Relaxed crystal structures

ZrCr5P3 (P21/m), relaxed in r2SCAN:
{"group": "P2_1/m", "cell": {"a": 7.184, "b": 3.64, "c": 9.448, "beta": 100.81}, "sites": [["Zr", "2e", 0.193, 0.25, 0.2789], ["Cr", "2e", 0.0825, 0.25, 0.584], ["Cr", "2e", 0.3764, 0.25, 0.0054], ["Cr", "2e", 0.4583, 0.25, 0.5813], ["Cr", "2e", 0.6868, 0.25, 0.2267], ["Cr", "2e", 0.8716, 0.25, 0.9943], ["P", "2e", 0.0905, 0.25, 0.8332], ["P", "2e", 0.5723, 0.25, 0.8285], ["P", "2e", 0.7495, 0.25, 0.4945]]}
